Relaxed crystal structures

Mg2CrRuO6 (R3), relaxed in r2SCAN+U:
{"group": "R3", "cell": {"a": 5.068, "c": 13.564}, "sites": [["Mg", "3a", 0, 0, 0], ["Mg", "3a", 0, 0, 0.5005], ["Cr", "3a", 0, 0, 0.7063], ["Ru", "3a", 0, 0, 0.2043], ["O", "9b", 0.0429, 0.346, 0.2786], ["O", "9b", 0.0428, 0.6922, 0.7791]]}

CrRuTcO6 (R3), relaxed in r2SCAN+U:
{"group": "R3", "cell": {"a": 5.003, "c": 13.871}, "sites": [["Cr", "3a", 0, 0, 0.518], ["Tc", "3a", 0, 0, 0.7126], ["Ru", "3a", 0, 0, 0.2064], ["O", "9b", 0.0622, 0.3522, 0.2808], ["O", "9b", 0.0153, 0.6824, 0.7898]]}

CrOsTcO6 (R3), relaxed in r2SCAN+U:
{"group": "R3", "cell": {"a": 5.017, "c": 13.958}, "sites": [["Cr", "3a", 0, 0, 0.518], ["Tc", "3a", 0, 0, 0.7116], ["Os", "3a", 0, 0, 0.2056], ["O", "9b", 0.0608, 0.3506, 0.2802], ["O", "9b", 0.0178, 0.6827, 0.79]]}

InCrMo2O6 (R3), relaxed in r2SCAN+U:
{"group": "R3", "cell": {"a": 5.285, "c": 14.424}, "sites": [["In", "3a", 0, 0, 0.642], ["Cr", "3a", 0, 0, 0.3486], ["Mo", "3a", 0, 0, 0.1503], ["Mo", "3a", 0, 0, 0.8455], ["O", "9b", 0.2985, 0.0148, 0.2531], ["O", "9b", 0.6992, 0.0233, 0.7486]]}

InCrMo2O6 (R3), relaxed in r2SCANh:
{"group": "R3", "cell": {"a": 5.154, "c": 14.739}, "sites": [["In", "3a", 0, 0, 0.642], ["Cr", "3a", 0, 0, 0.3451], ["Mo", "3a", 0, 0, 0.1519], ["Mo", "3a", 0, 0, 0.8397], ["O", "9b", 0.3049, 0.0187, 0.2507], ["O", "9b", 0.6925, 0.02, 0.7459]]}

YCr2Mo5O12 (R3), relaxed in r2SCAN+U:
{"group": "R3", "cell": {"a": 5.298, "c": 28.833}, "sites": [["Y", "3a", 0, 0, 0.2763], ["Cr", "3a", 0, 0, 0.5367], ["Cr", "3a", 0, 0, 0.6337], ["Mo", "3a", 0, 0, 0.3809], ["Mo", "3a", 0, 0, 0.0343], ["Mo", "3a", 0, 0, 0.1325], ["Mo", "3a", 0, 0, 0.7873], ["Mo", "3a", 0, 0, 0.882], ["O", "9b", 0.6919, 0.0026, 0.0841], ["O", "9b", 0.9922, 0.3413, 0.1697], ["O", "9b", 0.0422, 0.637, 0.2507], ["O", "9b", 0.3055, 0.9829, 0.3328]]}

YCr2Mo5O12 (R3), relaxed in r2SCAN+U:
{"group": "R3", "cell": {"a": 5.276, "c": 29.242}, "sites": [["Y", "3a", 0, 0, 0.5343], ["Cr", "3a", 0, 0, 0.6344], ["Cr", "3a", 0, 0, 0.2887], ["Mo", "3a", 0, 0, 0.3807], ["Mo", "3a", 0, 0, 0.0339], ["Mo", "3a", 0, 0, 0.1319], ["Mo", "3a", 0, 0, 0.7875], ["Mo", "3a", 0, 0, 0.8906], ["O", "9b", 0.6893, -0.0037, 0.084], ["O", "9b", 0.9459, 0.3064, 0.1708], ["O", "9b", 0.0326, 0.6776, 0.2579], ["O", "9b", 0.3012, 0.988, 0.3325]]}

InCr2Mo5O12 (R3), relaxed in r2SCAN+U:
{"group": "R3", "cell": {"a": 5.254, "c": 28.92}, "sites": [["In", "3a", 0, 0, 0.2791], ["Cr", "3a", 0, 0, 0.537], ["Cr", "3a", 0, 0, 0.6326], ["Mo", "3a", 0, 0, 0.3807], ["Mo", "3a", 0, 0, 0.0341], ["Mo", "3a", 0, 0, 0.1331], ["Mo", "3a", 0, 0, 0.7878], ["Mo", "3a", 0, 0, 0.8831], ["O", "9b", 0.6926, 0.0027, 0.0841], ["O", "9b", 0.9923, 0.3455, 0.17], ["O", "9b", 0.0448, 0.658, 0.2506], ["O", "9b", 0.3054, 0.9842, 0.3319]]}

LuCr2Mo5O12 (R3), relaxed in r2SCAN+U:
{"group": "R3", "cell": {"a": 5.268, "c": 28.957}, "sites": [["Lu", "3a", 0, 0, 0.6365], ["Cr", "3a", 0, 0, 0.5369], ["Cr", "3a", 0, 0, 0.281], ["Mo", "3a", 0, 0, 0.3813], ["Mo", "3a", 0, 0, 0.0355], ["Mo", "3a", 0, 0, 0.1344], ["Mo", "3a", 0, 0, 0.7891], ["Mo", "3a", 0, 0, 0.8839], ["O", "9b", 0.6956, 0.0097, 0.0843], ["O", "9b", 0.994, 0.3515, 0.1698], ["O", "9b", 0.0409, 0.6899, 0.2487], ["O", "9b", 0.3012, 0.0254, 0.3304]]}

LuCr2Mo5O12 (P1), relaxed in r2SCAN+U:
{"group": "P1", "cell": {"a": 10.539, "b": 5.296, "c": 5.693, "alpha": 89.96, "beta": 62.24, "gamma": 119.75}, "sites": [["Lu", "1a", 0.8551, 0.3595, 0.9179], ["Cr", "1a", 0.6545, 0.6596, 0.0372], ["Cr", "1a", 0.8387, 0.8411, 0.4592], ["Mo", "1a", 0.3583, 0.8582, 0.456], ["Mo", "1a", 0.1511, 0.6503, 0.0489], ["Mo", "1a", 0.3475, 0.3453, 0.9636], ["Mo", "1a", 0.156, 0.1566, 0.5355], ["Mo", "1a", 0.652, 0.1575, 0.5353], ["O", "1a", 0.896, 0.7691, 0.7374], ["O", "1a", 0.7425, 0.0284, 0.7422], ["O", "1a", 0.6043, 0.4591, 0.7529], ["O", "1a", 0.4046, 0.7483, 0.7583], ["O", "1a", 0.2514, 0.0583, 0.7516], ["O", "1a", 0.1075, 0.4563, 0.7417], ["O", "1a", 0.0826, 0.2295, 0.2598], ["O", "1a", 0.2519, 0.938, 0.2545], ["O", "1a", 0.4165, 0.5622, 0.2447], ["O", "1a", 0.602, 0.2819, 0.2397], ["O", "1a", 0.747, 0.9342, 0.2464], ["O", "1a", 0.9006, 0.5695, 0.2589]]}
